Relaxed structures from a DFT study of Zn on Sn's site in free-standing monolayer 1T-SnS2

They can include metastable forms and reference structures, such as a clean host or a free molecule. Learned potentials proposed many of the starting structures, and made any amorphous part.

A slab (S72Sn35Zn, charge +1, net moment 1 μB), relaxed in r2SCAN+rVV10:
108
Lattice="21.931 0 0 -10.9655 18.9928 0 0 0 19" pbc="T T F"
S 1.828 1.16 7.67
S 19.954 1.113 7.835
S 5.552 1.01 7.886
S 9.248 1.087 7.943
S -0.03 4.292 7.867
S 3.681 4.297 7.872
S 16.41 1.043 8.03
S 7.351 4.24 7.96
S 10.992 4.237 8.025
S 14.619 4.224 8.034
S 18.244 4.26 7.98
S -1.842 7.436 8
S 5.507 7.443 8.01
S 16.441 7.404 8.036
S 1.829 7.452 7.981
S 12.81 1.043 8.075
S 9.153 7.413 8.052
S 12.794 7.394 8.054
S 14.612 10.548 8.074
S -3.66 10.589 8.082
S -0.006 10.608 8.08
S 3.665 10.603 8.089
S 7.331 10.601 8.116
S 10.964 10.585 8.125
S 1.824 13.745 8.141
S -7.321 16.793 8.096
S 7.372 16.818 8.135
S -0.027 16.882 8.147
S 3.661 16.878 8.135
S -5.492 13.743 8.154
S 5.504 13.734 8.159
S -1.852 13.76 8.154
S 9.181 13.768 8.222
S 12.765 13.758 8.188
S -3.76 16.876 8.207
S 11.061 17.078 8.568
Zn -0.054 0.394 8.908
Sn 3.526 0.129 9.065
Sn 7.462 0.103 9.303
Sn 1.798 3.215 9.273
Sn 5.475 3.222 9.341
Sn 18.316 0.029 9.42
Sn -1.815 3.155 9.365
Sn -0.003 6.35 9.413
Sn 3.651 6.363 9.416
Sn 9.164 3.206 9.458
Sn 12.817 3.174 9.512
Sn 16.469 3.171 9.481
Sn -3.642 6.327 9.474
Sn 10.973 6.335 9.514
Sn 14.634 6.326 9.51
Sn 7.31 6.357 9.474
Sn -5.469 9.473 9.531
Sn -1.824 9.503 9.52
Sn 1.827 9.516 9.516
Sn 5.483 9.516 9.54
Sn 12.787 9.469 9.55
Sn 11.016 0.01 9.553
Sn 14.652 0.014 9.56
Sn 9.14 9.5 9.566
Sn -3.66 12.65 9.604
Sn 14.615 12.584 9.572
Sn -0.001 12.675 9.597
Sn 3.659 12.677 9.604
Sn 7.312 12.665 9.637
Sn -1.836 15.83 9.649
Sn 1.836 15.835 9.614
Sn 5.498 15.842 9.611
Sn 10.974 12.646 9.666
Sn -5.55 15.763 9.699
Sn -9.066 15.759 9.755
Sn 9.123 15.809 9.75
S 0.07 1.995 10.659
S 3.662 2.09 10.691
S 7.253 2.071 10.844
S 1.837 5.247 10.833
S 18.322 2.117 10.905
S -1.787 5.24 10.879
S 5.473 5.256 10.881
S 10.941 2.131 10.965
S 14.64 2.133 10.988
S 9.112 5.258 10.952
S 12.793 5.271 10.978
S 16.468 5.268 10.957
S -3.636 8.411 10.976
S 0.007 8.42 10.95
S 3.651 8.417 10.958
S 7.302 8.423 10.995
S 10.959 8.408 11.013
S 14.629 8.417 10.994
S -5.476 11.551 11.036
S -1.828 11.597 11.041
S 1.825 11.599 11.04
S -1.913 18.017 10.991
S 5.561 17.979 11.008
S 9.192 18.004 10.985
S 12.803 11.535 11.063
S 5.475 11.589 11.063
S 9.136 11.584 11.092
S -7.308 14.569 11.143
S -3.673 14.783 11.113
S -0.003 14.79 11.088
S 3.661 14.788 11.078
S 7.284 14.758 11.142
S 1.836 17.965 11.052
S 11.001 14.761 11.192
S -8.14 17.892 11.211
S -6.056 17.716 11.33

A slab (S72Sn35Zn, charge +2), relaxed in HSE06:
108
Lattice="21.9573 0 0 -10.9787 19.0156 0 0 0 19" pbc="T T F"
S 19.985 0.945 7.88
S 16.306 1.056 7.9
S 9.163 1.076 8.029
S 12.753 1.065 7.986
S 18.356 4.123 8.017
S 0.026 4.193 8.042
S 7.348 4.248 8.046
S 10.981 4.249 8.009
S 14.629 4.237 7.977
S -1.819 7.363 8
S 1.846 7.384 8.011
S 5.519 7.414 8.024
S 9.164 7.425 8.018
S 12.809 7.425 8.001
S 16.478 7.377 7.99
S -0.007 10.546 8.003
S -3.665 10.561 8.006
S 3.657 10.555 8.017
S 7.319 10.574 8.018
S 10.981 10.624 8.024
S 14.629 10.6 8.025
S -1.846 13.725 8.016
S 1.811 13.715 8.013
S -3.655 16.912 8.039
S -0.023 16.904 8.009
S 3.603 16.886 8.006
S 2.027 1.13 8.131
S 5.577 1.074 8.072
S 3.732 4.271 8.053
S 5.467 13.713 8.059
S -5.505 13.757 8.076
S 9.108 13.785 8.066
S 7.258 16.81 8.058
S 12.802 13.893 8.164
S -7.344 16.897 8.157
S 10.06 18.406 8.666
Sn 6.994 19.009 9.339
Sn 14.507 0.002 9.44
Sn 12.794 3.192 9.448
Sn 16.437 3.193 9.417
Sn -3.644 6.333 9.443
Sn 14.638 6.352 9.44
Sn 7.379 0.028 9.512
Sn 10.952 0.013 9.474
Sn 1.925 3.24 9.51
Sn 5.547 3.208 9.532
Sn 9.172 3.197 9.494
Sn 0.024 6.339 9.462
Sn 3.697 6.364 9.487
Sn 7.346 6.36 9.492
Sn 10.991 6.359 9.463
Sn -5.471 9.493 9.454
Sn -1.829 9.489 9.452
Sn 1.818 9.487 9.458
Sn 5.476 9.486 9.478
Sn 9.159 9.513 9.472
Sn 12.817 9.518 9.467
Sn -7.274 12.648 9.528
Sn 3.599 12.633 9.482
Sn 7.241 12.588 9.508
Sn -3.644 12.658 9.482
Sn -0.024 12.651 9.458
Sn 10.989 12.687 9.493
Sn -1.826 15.839 9.471
Sn 1.758 15.823 9.46
Sn 5.328 15.798 9.495
Sn -5.401 15.857 9.532
Sn 3.803 0.057 9.558
Sn -1.764 3.198 9.556
Sn 8.831 15.631 9.672
Sn -8.891 15.808 9.818
Zn 0.752 0.394 9.97
S 9.208 18.01 10.547
S 18.28 1.994 10.823
S 11.007 2.129 10.926
S 14.644 2.108 10.877
S -1.842 5.295 10.936
S 1.863 5.33 10.942
S 9.188 5.319 10.936
S 12.833 5.299 10.902
S 16.486 5.264 10.881
S -3.655 8.43 10.902
S -0.008 8.436 10.912
S 3.657 8.463 10.933
S 7.339 8.49 10.932
S 10.996 8.489 10.919
S 14.653 8.458 10.902
S -5.461 11.583 10.943
S -1.83 11.593 10.921
S 1.796 11.594 10.926
S 9.143 11.669 10.932
S 12.806 11.654 10.946
S -0.022 14.767 10.925
S 3.574 14.761 10.947
S 10.907 14.933 10.894
S 1.798 17.947 10.922
S 5.411 17.938 10.914
S -1.802 17.952 10.943
S 7.376 2.142 10.97
S 3.738 2.164 11.014
S 0.022 2.256 11.027
S 5.532 5.329 10.96
S 5.444 11.591 10.954
S -3.619 14.77 10.957
S -5.396 17.961 10.988
S -7.172 14.701 11.118
S 7.127 14.712 11.088
S -8.966 17.907 11.12

A slab (S72Sn35Zn, charge +2), relaxed in HSE06:
108
Lattice="21.9573 0 0 -10.9787 19.0156 0 0 0 19" pbc="T T F"
S 2.009 1.237 7.534
S 19.928 1.137 7.676
S -0.012 4.342 7.79
S 3.734 4.341 7.881
S 18.234 4.276 7.942
S 5.56 0.978 7.982
S 16.353 1.047 7.956
S 9.25 1.085 8.013
S 7.363 4.24 8.029
S -1.858 7.467 7.995
S 1.848 7.489 7.991
S 12.806 1.037 8.115
S 10.992 4.243 8.086
S 14.613 4.235 8.051
S 9.161 7.429 8.143
S 12.795 7.412 8.13
S 16.438 7.425 8.072
S 5.532 7.468 8.072
S -3.688 10.616 8.14
S -0.01 10.633 8.118
S 3.684 10.633 8.164
S 7.346 10.624 8.242
S 14.604 10.584 8.183
S -1.87 13.778 8.223
S 1.831 13.758 8.211
S -0.039 16.897 8.209
S 3.671 16.875 8.197
S 10.964 10.615 8.267
S -5.534 13.771 8.284
S 5.544 13.757 8.318
S -7.407 16.786 8.256
S -3.785 16.891 8.305
S 12.749 13.819 8.406
S 7.499 16.768 8.375
Zn 0.034 0.631 8.527
S 9.173 13.818 8.482
Sn 3.507 0.137 9.111
Sn 18.243 0.08 9.217
Sn -1.812 3.197 9.241
Sn 1.828 3.285 9.2
S 11.079 17.403 9.195
Sn 7.481 0.099 9.379
Sn 5.486 3.225 9.388
Sn 16.475 3.184 9.442
Sn -0.006 6.382 9.37
Sn 3.659 6.388 9.432
Sn 9.172 3.205 9.518
Sn 12.822 3.175 9.536
Sn -3.651 6.346 9.455
Sn 14.649 6.326 9.54
Sn 7.316 6.355 9.538
Sn -1.835 9.519 9.533
Sn 1.818 9.531 9.538
Sn 11.018 0.007 9.6
Sn 14.634 0.004 9.576
Sn 10.984 6.332 9.577
Sn 5.475 9.507 9.612
Sn 12.809 9.459 9.644
Sn 16.479 9.481 9.582
Sn -0.016 12.686 9.638
Sn 9.147 9.485 9.676
Sn 14.637 12.589 9.71
Sn -3.667 12.661 9.673
Sn 3.637 12.683 9.686
Sn -1.846 15.842 9.71
Sn 1.808 15.847 9.661
Sn 5.443 15.865 9.73
Sn 7.279 12.608 9.809
Sn 11.008 12.611 9.846
Sn -5.538 15.781 9.821
Sn -9.013 15.756 10.032
Sn 8.991 15.611 10.183
S 0.064 2.028 10.477
S 3.618 2.132 10.682
S 18.404 2.029 10.775
S -1.795 5.224 10.8
S 1.816 5.265 10.788
S 9.865 17.804 10.844
S 7.259 2.076 10.891
S 16.516 5.237 10.935
S 5.462 5.263 10.907
S -0.006 8.414 10.934
S 10.967 2.128 10.995
S 14.69 2.13 10.963
S 9.123 5.256 10.999
S 12.824 5.258 11.002
S -3.633 8.401 10.976
S 3.629 8.416 10.983
S 14.667 8.392 11.038
S -1.9 18.034 11.039
S 5.594 18.051 10.98
S 7.293 8.414 11.062
S 10.977 8.394 11.087
S -5.465 11.54 11.107
S -1.829 11.592 11.068
S 1.802 11.598 11.076
S -0.011 14.799 11.125
S 3.617 14.807 11.148
S 1.842 17.986 11.075
S 12.843 11.498 11.188
S 5.429 11.562 11.163
S 9.129 11.564 11.228
S -3.654 14.781 11.183
S -7.265 14.555 11.319
S -8.027 17.956 11.324
S 7.127 14.704 11.414
S 11.042 14.688 11.398
S -5.984 17.697 11.466

A slab (S72Sn35Zn), relaxed in HSE06:
108
Lattice="21.9573 0 0 -10.9787 19.0156 0 0 0 19" pbc="T T F"
S 1.984 0.627 7.859
S 12.787 1.064 7.948
S 16.4 1.051 7.946
S 19.906 1.131 7.856
S 0.026 4.143 7.899
S 3.615 4.087 7.933
S 7.319 4.209 7.919
S 10.97 4.236 7.92
S 14.612 4.243 7.919
S 18.242 4.264 7.902
S -1.833 7.373 7.879
S 1.823 7.35 7.879
S 5.472 7.358 7.876
S 9.145 7.421 7.881
S 12.796 7.435 7.886
S 16.442 7.434 7.895
S 0.005 10.549 7.9
S -3.648 10.563 7.904
S 3.652 10.556 7.895
S 7.309 10.588 7.891
S 10.97 10.645 7.875
S 14.626 10.639 7.892
S -1.808 13.732 7.948
S 1.834 13.726 7.931
S 12.803 13.933 7.941
S 3.656 16.902 7.94
S 5.521 1.01 8.021
S 9.162 1.052 7.966
S -5.431 13.752 7.954
S 5.486 13.752 7.963
S 9.114 13.884 8.026
S -7.104 16.89 8.016
S -3.591 16.894 8.002
S 0.021 16.904 7.956
S 7.378 16.857 8.041
S -10.36 18.115 8.106
Sn 20.094 3.079 9.307
Sn -0.022 6.283 9.322
Sn 3.635 6.289 9.328
Sn 7.319 6.341 9.331
Sn 18.28 6.324 9.342
Sn 10.976 6.368 9.337
Sn 14.627 6.367 9.348
Sn -5.493 9.522 9.345
Sn -1.827 9.473 9.34
Sn 1.82 9.468 9.337
Sn 5.466 9.478 9.328
Sn 9.152 9.54 9.324
Sn 12.801 9.559 9.318
Sn 10.991 12.767 9.32
Sn 11.002 0.015 9.415
Sn 14.632 0.03 9.405
Sn 18.326 0.068 9.379
Sn 1.773 3.115 9.448
Sn 5.506 3.148 9.392
Sn 9.16 3.184 9.39
Sn 12.806 3.194 9.384
Sn 16.456 3.184 9.371
Sn -3.633 12.649 9.386
Sn 7.283 12.648 9.39
Sn -7.3 12.732 9.355
Sn 0.008 12.652 9.373
Sn 3.643 12.657 9.377
Sn -1.781 15.838 9.424
Sn 1.83 15.846 9.391
Sn 5.425 15.87 9.421
Sn -8.987 16.037 9.443
Sn 7.382 -0.001 9.453
Sn -5.386 15.821 9.485
Sn -7.212 18.968 9.586
Sn 8.9 15.804 9.741
Zn 11.049 18.862 10.315
S -0.009 2.104 10.838
S 10.985 2.146 10.849
S 14.619 2.155 10.846
S -1.834 5.232 10.758
S 1.822 5.265 10.803
S 5.481 5.29 10.788
S 9.145 5.326 10.801
S 12.789 5.335 10.806
S 16.436 5.317 10.811
S -3.662 8.438 10.788
S -0.001 8.406 10.78
S 3.65 8.412 10.776
S 7.315 8.468 10.768
S 10.971 8.506 10.772
S 14.611 8.502 10.784
S -5.489 11.613 10.811
S -1.811 11.577 10.818
S 1.829 11.578 10.812
S 5.464 11.571 10.814
S 9.163 11.666 10.79
S 12.788 11.694 10.771
S 11.014 14.968 10.756
S 5.489 17.975 10.837
S 3.666 2.131 10.874
S 7.348 2.143 10.868
S 18.253 2.152 10.861
S -3.59 14.743 10.892
S -7.28 14.765 10.875
S 0.029 14.761 10.851
S 3.63 14.769 10.851
S -1.764 17.958 10.887
S 1.849 17.961 10.853
S 7.153 14.683 11.002
S -5.35 17.943 10.963
S 9.027 17.928 10.988
S -8.888 17.895 11.144

A slab (S72Sn35Zn), relaxed in HSE06:
108
Lattice="21.9573 0 0 -10.9787 19.0156 0 0 0 19" pbc="T T F"
S 1.726 1.123 7.753
S 5.542 0.991 7.887
S 9.227 1.075 7.921
S 19.976 1.094 7.913
S 7.338 4.225 7.935
S -0.045 4.27 7.877
S 3.665 4.276 7.86
S 1.822 7.44 7.932
S 12.807 1.042 8.035
S 16.434 1.041 8.043
S 10.988 4.225 7.989
S 14.63 4.214 8.008
S 18.266 4.238 7.982
S -1.845 7.415 7.96
S 5.506 7.438 7.954
S 9.153 7.405 7.99
S 12.803 7.382 7.993
S 16.462 7.384 7.987
S 14.642 10.521 7.979
S -3.656 10.567 8.001
S -0.003 10.596 8.002
S 3.667 10.605 8.006
S 7.338 10.615 8.031
S 10.972 10.578 8.026
S -5.472 13.73 8.038
S 12.807 13.692 8.011
S -7.264 16.821 7.983
S -1.837 13.756 8.06
S 1.826 13.753 8.054
S 5.505 13.758 8.063
S 9.193 13.81 8.121
S -3.72 16.892 8.122
S -0.027 16.899 8.078
S 3.656 16.899 8.067
S 7.354 16.888 8.071
S 11.147 17.016 8.289
Sn 3.495 0.134 9.002
Sn 7.446 0.076 9.286
Zn 21.686 0.16 9.26
Sn 1.77 3.17 9.278
Sn 5.46 3.226 9.323
Sn 20.135 3.126 9.388
Sn 9.157 3.198 9.416
Sn -0.007 6.333 9.373
Sn 10.975 6.338 9.443
Sn 14.642 6.323 9.45
Sn 18.306 6.312 9.431
Sn 3.645 6.356 9.354
Sn 7.31 6.365 9.408
Sn -1.823 9.493 9.437
Sn 1.832 9.516 9.428
Sn 5.493 9.535 9.444
Sn 12.795 9.479 9.447
Sn 16.481 9.466 9.444
Sn 14.639 12.582 9.431
Sn 11.012 -0.001 9.489
Sn 14.654 0.003 9.506
Sn 18.33 0.01 9.492
Sn 12.82 3.168 9.465
Sn 16.481 3.159 9.465
Sn 9.147 9.522 9.464
Sn -3.654 12.643 9.486
Sn 0.007 12.675 9.491
Sn 3.675 12.693 9.495
Sn 7.341 12.721 9.52
Sn 10.979 12.68 9.524
Sn -9.073 15.736 9.48
Sn -1.831 15.829 9.549
Sn 1.847 15.846 9.518
Sn 5.527 15.868 9.522
Sn -5.533 15.762 9.564
Sn 9.211 15.946 9.616
S 0.055 2.06 10.732
S 3.675 2.108 10.664
S 7.265 2.071 10.795
S -1.804 5.261 10.84
S 1.842 5.266 10.779
S 5.483 5.284 10.819
S 10.939 2.12 10.898
S 14.62 2.13 10.935
S 18.299 2.148 10.916
S 9.116 5.271 10.876
S 12.788 5.28 10.902
S 16.462 5.285 10.901
S -3.647 8.424 10.888
S 0.01 8.433 10.863
S 3.662 8.437 10.857
S 7.314 8.448 10.891
S 10.965 8.426 10.905
S 14.633 8.433 10.893
S -5.486 11.562 10.905
S -1.826 11.597 10.922
S 1.834 11.608 10.921
S 5.495 11.614 10.934
S 12.814 11.558 10.914
S -7.347 14.594 10.945
S -1.919 18.004 10.917
S 9.159 11.611 10.957
S -3.665 14.756 10.978
S 0.001 14.788 10.971
S 3.668 14.791 10.96
S 7.333 14.793 10.991
S 11.067 14.795 11.012
S 1.806 17.966 10.964
S 5.476 17.976 10.955
S 9.131 18.033 10.957
S -7.962 17.889 11.117
S -5.905 17.65 11.247

A slab (S72Sn35Zn, charge -1, net moment 1 μB), relaxed in r2SCAN+rVV10:
108
Lattice="21.931 0 0 -10.9655 18.9928 0 0 0 19" pbc="T T F"
S 1.848 1.068 7.959
S 5.513 1.06 7.991
S 9.154 1.056 8.028
S 12.809 1.05 8.05
S -0.02 4.227 7.992
S 3.674 4.246 7.991
S 7.325 4.23 8.02
S 10.977 4.222 8.039
S 18.281 4.201 8.047
S -1.832 7.386 8.03
S 1.827 7.393 8.017
S 5.49 7.401 8.028
S 9.145 7.396 8.038
S 12.799 7.39 8.042
S 16.453 7.382 8.04
S -3.657 10.551 8.037
S -0.004 10.552 8.033
S 3.653 10.555 8.037
S 7.314 10.569 8.049
S 14.619 10.559 8.04
S -5.486 13.714 8.029
S -1.83 13.715 8.033
S 1.824 13.716 8.042
S 12.778 13.733 8.047
S -7.316 16.864 7.992
S -3.65 16.879 8.016
S 0.002 16.88 8.037
S 16.485 1.035 8.088
S 20.142 1.005 8.106
S 14.633 4.212 8.052
S 10.964 10.568 8.051
S 5.477 13.722 8.058
S 9.138 13.759 8.087
S 3.656 16.876 8.059
S 7.298 16.876 8.086
S 10.941 16.942 8.106
Sn 3.59 0.026 9.403
Sn 1.817 3.098 9.402
Sn 7.291 0.007 9.477
Sn 10.965 0 9.502
Sn -1.798 3.115 9.5
Sn 16.47 3.145 9.527
Sn 5.472 3.16 9.462
Sn 9.137 3.165 9.493
Sn 12.802 3.162 9.51
Sn -3.643 6.311 9.502
Sn 0.007 6.302 9.476
Sn 3.651 6.312 9.477
Sn 7.309 6.332 9.493
Sn 10.969 6.333 9.502
Sn 14.628 6.326 9.505
Sn -5.483 9.497 9.502
Sn -1.827 9.487 9.498
Sn 1.826 9.486 9.494
Sn 5.483 9.497 9.501
Sn 9.139 9.508 9.509
Sn 12.792 9.507 9.505
Sn -7.323 12.684 9.501
Sn -3.663 12.668 9.498
Sn -0.004 12.661 9.501
Sn 3.656 12.662 9.51
Sn 7.314 12.682 9.526
Sn 10.958 12.692 9.526
Sn -5.505 15.849 9.476
Sn -1.838 15.832 9.494
Sn 1.828 15.829 9.51
Sn 5.493 15.834 9.54
Sn -9.168 15.88 9.501
Sn 3.674 18.987 9.527
Zn 10.958 18.988 9.512
Sn 9.149 15.896 9.597
Sn 7.375 18.969 9.597
S 0.025 2.052 10.895
S 3.666 2.118 10.915
S 7.309 2.118 10.945
S 1.827 5.233 10.915
S 5.488 5.272 10.944
S -9.175 17.99 10.896
S -5.52 17.959 10.915
S 10.963 2.114 10.966
S 14.615 2.115 10.987
S 18.281 2.131 11.01
S -1.812 5.261 10.955
S 9.141 5.278 10.961
S 12.795 5.279 10.971
S 16.451 5.28 10.974
S -3.654 8.435 10.963
S 0.002 8.426 10.952
S 3.651 8.425 10.954
S 7.312 8.439 10.965
S 10.969 8.442 10.97
S 14.622 8.443 10.966
S -5.488 11.612 10.963
S -1.833 11.604 10.961
S 1.821 11.598 10.964
S 5.474 11.593 10.975
S 9.139 11.601 10.986
S 12.797 11.608 10.973
S 7.292 14.749 11.011
S -7.316 14.794 10.955
S -3.669 14.782 10.951
S -0.012 14.772 10.964
S 3.64 14.764 10.982
S 10.985 14.767 11.01
S -1.844 17.943 10.954
S 1.811 17.938 10.976
S 5.453 17.934 11.011
S 9.118 17.927 11.041

A slab (S72Sn35Zn, charge -1, net moment 1 μB), relaxed in r2SCAN+rVV10:
108
Lattice="21.931 0 0 -10.9655 18.9928 0 0 0 19" pbc="T T F"
S 19.797 1.186 7.844
S 2.09 0.919 7.874
S 0.004 4.189 7.926
S 1.825 7.367 7.946
S 16.369 1.039 8.014
S 9.164 1.057 8.049
S 12.774 1.061 8.037
S 3.667 4.156 7.974
S 7.331 4.218 8.015
S 10.966 4.231 8.03
S 14.599 4.234 8.019
S 18.217 4.276 7.976
S -1.841 7.387 7.957
S 5.485 7.371 7.966
S 9.141 7.398 8.001
S 12.784 7.409 8.013
S 16.421 7.415 8
S -0.001 10.547 7.977
S -3.654 10.554 7.989
S 3.651 10.55 7.98
S 7.305 10.572 7.993
S 10.95 10.592 8.013
S 14.613 10.579 8.002
S -5.451 13.732 8.004
S -1.814 13.716 8.012
S 1.829 13.712 8.006
S 5.484 13.721 8.044
S 12.771 13.698 7.975
S -7.122 16.942 8.029
S 0.023 16.887 8.03
S 3.656 16.877 8.018
S -10.34 18.49 7.987
S 5.552 1.041 8.078
S 9.119 13.834 8.114
S 7.389 16.814 8.108
S -3.592 16.885 8.054
Sn 18.32 0.049 9.425
Sn 1.788 3.104 9.444
Sn 20.082 3.088 9.361
Sn -0.02 6.284 9.395
Sn 3.639 6.29 9.411
Sn 18.261 6.322 9.448
Sn -1.832 9.475 9.437
Sn 1.816 9.464 9.429
Sn 5.466 9.472 9.437
Sn -7.324 12.708 9.442
Sn -9.091 16.007 9.441
Sn 7.363 0.005 9.534
Sn 10.987 0.011 9.511
Sn 14.623 0.021 9.501
Sn 5.502 3.159 9.487
Sn 9.151 3.176 9.505
Sn 12.799 3.18 9.5
Sn 16.452 3.168 9.466
Sn 7.314 6.333 9.454
Sn 10.968 6.35 9.48
Sn 14.619 6.348 9.479
Sn 9.143 9.512 9.466
Sn 12.789 9.53 9.47
Sn 16.438 9.51 9.464
Sn -0.003 12.644 9.462
Sn 3.639 12.646 9.473
Sn 7.284 12.628 9.502
Sn -3.654 12.653 9.465
Sn 10.986 12.718 9.482
Sn -5.44 15.824 9.513
Sn -1.803 15.823 9.5
Sn 1.826 15.825 9.48
Sn 5.438 15.845 9.506
Sn -7.212 18.969 9.637
Sn 8.946 15.74 9.835
Zn -10.86 18.906 10.243
S -0.017 2.124 10.877
S 18.258 2.128 10.94
S -1.825 5.235 10.856
S 1.819 5.251 10.866
S 5.48 5.297 10.91
S 9.138 5.306 10.947
S 16.433 5.29 10.938
S -3.654 8.435 10.913
S -0.003 8.403 10.883
S 3.642 8.407 10.887
S 7.298 8.448 10.911
S 10.964 8.464 10.94
S 14.608 8.464 10.939
S -5.49 11.618 10.921
S -1.822 11.58 10.92
S 1.819 11.573 10.919
S 5.452 11.561 10.936
S 9.132 11.621 10.941
S 12.794 11.633 10.939
S 0.014 14.75 10.949
S -7.318 14.778 10.913
S 5.507 17.951 10.934
S 7.345 2.137 10.984
S 10.98 2.129 10.975
S 14.618 2.137 10.964
S 3.68 2.158 10.963
S 12.787 5.304 10.952
S -3.628 14.746 10.962
S 3.622 14.755 10.954
S 10.921 14.793 11
S -5.363 17.926 11.035
S -1.77 17.935 10.987
S 1.851 17.932 10.962
S 9.111 17.925 10.979
S 7.142 14.679 11.102
S -8.931 17.952 11.156

A slab (S72Sn35Zn, charge -1, net moment 1 μB), relaxed in HSE06:
108
Lattice="21.9573 0 0 -10.9787 19.0156 0 0 0 19" pbc="T T F"
S 1.866 1.076 7.938
S 5.528 1.061 7.973
S 9.175 1.057 8.027
S -0.03 4.23 7.988
S 7.342 4.239 8.013
S 3.683 4.257 7.971
S -1.84 7.393 8.031
S 1.828 7.405 8.008
S 5.503 7.417 8.027
S -3.665 10.562 8.04
S -0.003 10.567 8.033
S 3.661 10.573 8.048
S -5.496 13.726 8.031
S -1.83 13.73 8.034
S -7.33 16.876 7.989
S -3.652 16.896 8.009
S 0.009 16.9 8.048
S 16.506 1.031 8.13
S 20.15 1.007 8.135
S 12.833 1.05 8.074
S 10.998 4.229 8.053
S 14.653 4.214 8.078
S 18.295 4.204 8.067
S 9.161 7.41 8.053
S 12.815 7.399 8.064
S 16.468 7.388 8.056
S 7.326 10.588 8.074
S 10.976 10.583 8.079
S 14.632 10.568 8.056
S 1.832 13.735 8.059
S 5.486 13.742 8.095
S 12.788 13.743 8.068
S 9.145 13.778 8.129
S 3.665 16.896 8.095
S 7.305 16.895 8.134
S 10.946 16.945 8.132
Sn 3.6 0.027 9.372
Sn 7.303 0.007 9.449
Sn 1.824 3.104 9.367
Sn 5.481 3.165 9.427
Sn 3.658 6.32 9.448
Sn 10.979 0 9.498
Sn -1.805 3.126 9.499
Sn 16.489 3.148 9.544
Sn 9.15 3.169 9.478
Sn 12.818 3.165 9.518
Sn -3.649 6.32 9.498
Sn 0.008 6.31 9.453
Sn 7.319 6.34 9.478
Sn 10.982 6.341 9.505
Sn 14.645 6.333 9.513
Sn -5.49 9.508 9.497
Sn -1.829 9.498 9.482
Sn 1.829 9.497 9.478
Sn 5.489 9.508 9.498
Sn 9.15 9.519 9.518
Sn 12.807 9.518 9.513
Sn -7.331 12.697 9.498
Sn -3.667 12.683 9.482
Sn -0.004 12.675 9.49
Sn 3.659 12.676 9.518
Sn 7.321 12.695 9.548
Sn 10.971 12.706 9.544
Sn 1.829 15.847 9.518
Sn -9.176 15.893 9.501
Sn -5.511 15.868 9.455
Sn -1.84 15.851 9.478
Sn 3.676 19.008 9.549
Zn 10.978 19.009 9.502
Sn 5.497 15.851 9.571
Sn 9.156 15.911 9.629
Sn 7.378 18.988 9.632
S 0.031 2.068 10.865
S 3.674 2.123 10.866
S 7.314 2.12 10.903
S 10.97 2.116 10.947
S 1.833 5.237 10.868
S -1.81 5.274 10.931
S 5.492 5.274 10.902
S 9.147 5.281 10.936
S -3.654 8.449 10.939
S 0.003 8.433 10.917
S 3.652 8.427 10.921
S 7.317 8.442 10.947
S -5.49 11.627 10.94
S -1.836 11.617 10.931
S 1.817 11.605 10.942
S -7.316 14.812 10.931
S -3.673 14.801 10.918
S -0.02 14.787 10.943
S -9.17 18.01 10.87
S -5.525 17.984 10.87
S -1.853 17.965 10.922
S 14.629 2.119 10.988
S 18.307 2.141 11.011
S 12.808 5.286 10.962
S 16.474 5.291 10.965
S 10.982 8.449 10.962
S 14.643 8.454 10.955
S 5.475 11.598 10.969
S 9.15 11.61 10.988
S 12.818 11.621 10.966
S 3.635 14.776 10.983
S 7.295 14.758 11.026
S 11.007 14.784 11.011
S 1.803 17.958 10.969
S 5.45 17.954 11.027
S 9.114 17.938 11.062
